Relaxed surfaces of Sc2Mg3 (I4/mmm)

Miller indices refer to the conventional cell with roughly a = 3.5 Å, c = 19.6 Å. A slab's termination, or an adsorbate's site, needn't be the most stable one. Unless it was free, the lattice is the bulk crystal's, which may come from another functional.

A (001) slab (6 Mg and 4 Sc atoms), relaxed in r2SCAN+rVV10:
10
Lattice="3.5208 0 0 0 3.5208 0 0 0 31.7165" pbc="T T F"
Mg 0 0 7.457
Sc 1.76 1.76 9.416
Mg 0 0 11.216
Sc 1.76 1.76 13.018
Mg 0 0 14.984
Mg 1.76 1.76 16.733
Sc 0 0 18.699
Mg 1.76 1.76 20.5
Sc 0 0 22.3
Mg 1.76 1.76 24.257
